Relaxed structures: Pt(001) on LiCl(110) (rock salt structure)

The metal film is strained to fit the substrate, and the learned potential PET-MAD placed it. DFT then relaxed the substrate's upper half and the film's two nearest planes, with the rest of the film rigid.

The interface (25 Cl, 25 Li and 48 Pt atoms), relaxed in r2SCAN+rVV10:
98
Lattice="3.592 5.0798 0 -10.776 10.1597 0 0 0 26.5821" pbc="T T F"
Cl -0.008 2.537 5.5
Cl -7.192 7.617 5.5
Cl -3.6 7.617 5.5
Cl -0.008 7.617 5.5
Cl -7.192 12.697 5.5
Li -3.597 5.066 5.786
Li -0.005 5.066 5.786
Li -7.189 10.146 5.786
Li -3.597 10.146 5.786
Li -7.189 15.226 5.786
Li -1.813 2.533 7.188
Li 1.779 2.533 7.188
Li -5.405 7.612 7.188
Li -1.813 7.612 7.188
Li -5.405 12.692 7.188
Cl -1.802 5.078 7.337
Cl 1.79 5.078 7.337
Cl -8.986 10.158 7.337
Cl -5.394 10.158 7.337
Cl -1.802 10.158 7.337
Li 0 0 9.146
Cl 0 2.54 9.146
Li -3.592 5.08 9.146
Li 0 5.08 9.146
Cl -7.184 7.62 9.146
Cl -3.592 7.62 9.146
Cl 0 7.62 9.146
Li -7.184 10.16 9.146
Li -3.592 10.16 9.146
Cl -7.184 12.7 9.146
Li 1.745 2.529 10.942
Li -1.764 7.647 10.929
Li -5.417 7.654 10.918
Cl -5.391 10.162 10.924
Li -5.356 12.671 10.916
Li -1.793 2.547 10.953
Cl -5.317 5.111 10.967
Cl -1.781 5.114 10.966
Cl 1.78 5.06 10.97
Cl -9.057 10.139 10.978
Cl -7.179 7.618 12.544
Li -7.232 10.062 12.627
Li -3.543 10.263 12.634
Cl -0.087 2.573 12.71
Li -3.494 5.221 12.708
Cl 0.065 7.623 12.672
Cl -3.504 7.767 12.672
Cl -7.279 12.569 12.664
Li -7.286 15.09 12.722
Li 0.002 5.111 12.79
Pt -0.646 3.355 15.009
Pt 0.574 7.013 15.01
Pt -3.001 8.366 15.024
Pt -7.854 12.17 15.029
Pt 1.785 4.547 15.158
Pt -4.228 4.588 15.207
Pt -1.856 5.808 15.167
Pt -5.45 7.053 15.201
Pt -6.618 9.643 15.232
Pt -10.198 10.824 15.2
Pt -4.242 10.862 15.22
Pt -5.394 13.448 15.204
Pt -1.259 1.395 17.066
Pt 1.156 2.63 17.063
Pt -2.405 3.868 17.072
Pt -0.035 5.17 17.094
Pt -3.62 6.45 17.118
Pt -7.221 7.706 17.132
Pt -1.23 7.708 17.069
Pt -4.81 8.959 17.114
Pt -2.435 10.215 17.124
Pt -8.419 10.282 17.129
Pt -6.043 11.544 17.116
Pt -7.234 14.054 17.122
Pt -0.639 3.263 19.066
Pt -4.231 4.533 19.066
Pt 1.756 4.533 19.066
Pt -1.836 5.803 19.066
Pt -5.428 7.073 19.066
Pt 0.558 7.073 19.066
Pt -3.034 8.343 19.066
Pt -6.626 9.613 19.066
Pt -10.218 10.883 19.066
Pt -4.231 10.883 19.066
Pt -7.823 12.153 19.066
Pt -5.428 13.423 19.066
Pt -1.238 1.358 21.029
Pt 1.157 2.628 21.029
Pt -2.435 3.898 21.029
Pt -0.04 5.168 21.029
Pt -3.632 6.438 21.029
Pt -7.224 7.708 21.029
Pt -1.238 7.708 21.029
Pt -4.83 8.978 21.029
Pt -8.421 10.248 21.029
Pt -2.435 10.248 21.029
Pt -6.027 11.518 21.029
Pt -7.224 14.058 21.029

The substrate's slab alone (25 Cl and 25 Li atoms), relaxed in r2SCAN+rVV10:
50
Lattice="3.592 5.0798 0 -10.776 10.1597 0 0 0 26.5821" pbc="T T F"
Cl -0.008 2.537 5.5
Cl -7.192 7.617 5.5
Cl -3.6 7.617 5.5
Cl -0.008 7.617 5.5
Cl -7.192 12.697 5.5
Li -3.597 5.066 5.786
Li -0.005 5.066 5.786
Li -7.189 10.146 5.786
Li -3.597 10.146 5.786
Li -7.189 15.226 5.786
Li -1.813 2.533 7.188
Li 1.779 2.533 7.188
Li -5.405 7.612 7.188
Li -1.813 7.612 7.188
Li -5.405 12.692 7.188
Cl -1.802 5.078 7.337
Cl 1.79 5.078 7.337
Cl -8.986 10.158 7.337
Cl -5.394 10.158 7.337
Cl -1.802 10.158 7.337
Li 0 0 9.146
Cl 0 2.54 9.146
Li -3.592 5.08 9.146
Li 0 5.08 9.146
Cl -7.184 7.62 9.146
Cl -3.592 7.62 9.146
Cl 0 7.62 9.146
Li -7.184 10.16 9.146
Li -3.592 10.16 9.146
Cl -7.184 12.7 9.146
Cl -5.378 5.081 10.948
Cl -1.795 5.078 10.943
Cl 1.793 5.074 10.94
Cl -8.986 10.159 10.943
Cl -5.387 10.159 10.94
Li -1.797 2.537 11.062
Li 1.78 2.534 11.058
Li -5.39 7.623 11.055
Li -1.778 7.624 11.057
Li -5.394 12.697 11.06
Li 0.003 5.081 12.492
Li -3.582 5.152 12.501
Li -7.182 10.15 12.478
Li -3.591 10.175 12.477
Li -7.189 15.219 12.499
Cl -0.01 2.535 12.746
Cl -7.183 7.618 12.728
Cl -3.587 7.638 12.738
Cl 0.008 7.603 12.743
Cl -7.187 12.684 12.734

The substrate's slab alone (25 Cl and 25 Li atoms), relaxed in r2SCAN+rVV10:
50
Lattice="3.592 5.0798 0 -10.776 10.1597 0 0 0 26.5821" pbc="T T F"
Cl -0.008 2.537 5.5
Cl -7.192 7.617 5.5
Cl -3.6 7.617 5.5
Cl -0.008 7.617 5.5
Cl -7.192 12.697 5.5
Li -3.597 5.066 5.786
Li -0.005 5.066 5.786
Li -7.189 10.146 5.786
Li -3.597 10.146 5.786
Li -7.189 15.226 5.786
Li -1.813 2.533 7.188
Li 1.779 2.533 7.188
Li -5.405 7.612 7.188
Li -1.813 7.612 7.188
Li -5.405 12.692 7.188
Cl -1.802 5.078 7.337
Cl 1.79 5.078 7.337
Cl -8.986 10.158 7.337
Cl -5.394 10.158 7.337
Cl -1.802 10.158 7.337
Li 0 0 9.146
Cl 0 2.54 9.146
Li -3.592 5.08 9.146
Li 0 5.08 9.146
Cl -7.184 7.62 9.146
Cl -3.592 7.62 9.146
Cl 0 7.62 9.146
Li -7.184 10.16 9.146
Li -3.592 10.16 9.146
Cl -7.184 12.7 9.146
Cl -1.799 5.081 10.953
Cl 1.793 5.081 10.953
Cl -8.983 10.161 10.953
Cl -5.391 10.161 10.953
Cl -1.799 10.161 10.953
Li -1.815 2.536 11.1
Li 1.777 2.536 11.1
Li -5.407 7.616 11.1
Li -1.815 7.616 11.1
Li -5.407 12.696 11.1
Li -3.599 5.041 12.503
Li -0.007 5.041 12.503
Li -7.191 10.121 12.503
Li -3.599 10.121 12.503
Li -7.191 15.201 12.503
Cl -0.016 2.545 12.787
Cl -7.2 7.625 12.787
Cl -3.608 7.624 12.787
Cl -0.016 7.624 12.787
Cl -7.2 12.704 12.787

The strained film alone (48 Pt atoms), relaxed in r2SCAN+rVV10:
48
Lattice="3.592 5.0798 0 -10.776 10.1597 0 0 0 26.5821" pbc="T T F"
Pt -0.642 3.305 14.983
Pt -4.234 4.575 14.983
Pt 1.753 4.575 14.983
Pt -1.839 5.845 14.983
Pt -5.431 7.115 14.983
Pt 0.556 7.115 14.983
Pt -3.036 8.384 14.983
Pt -6.628 9.655 14.983
Pt -10.22 10.925 14.983
Pt -4.234 10.924 14.983
Pt -7.826 12.194 14.983
Pt -5.431 13.464 14.983
Pt -1.239 1.402 16.92
Pt 1.155 2.672 16.92
Pt -2.437 3.942 16.92
Pt -0.042 5.212 16.92
Pt -3.634 6.482 16.92
Pt -7.226 7.752 16.92
Pt -1.239 7.752 16.92
Pt -4.831 9.022 16.92
Pt -8.423 10.292 16.92
Pt -2.437 10.292 16.92
Pt -6.029 11.562 16.92
Pt -7.226 14.102 16.92
Pt -0.639 3.312 18.882
Pt -4.231 4.582 18.882
Pt 1.756 4.581 18.882
Pt -1.836 5.851 18.882
Pt -5.428 7.121 18.882
Pt 0.558 7.121 18.882
Pt -3.034 8.391 18.882
Pt -6.626 9.661 18.882
Pt -10.218 10.931 18.882
Pt -4.231 10.931 18.882
Pt -7.823 12.201 18.882
Pt -5.428 13.471 18.882
Pt -1.237 1.407 20.845
Pt 1.157 2.677 20.845
Pt -2.435 3.946 20.845
Pt -0.04 5.216 20.845
Pt -3.632 6.486 20.845
Pt -7.224 7.756 20.845
Pt -1.237 7.756 20.845
Pt -4.83 9.026 20.845
Pt -8.421 10.296 20.845
Pt -2.435 10.296 20.845
Pt -6.027 11.566 20.845
Pt -7.224 14.106 20.845
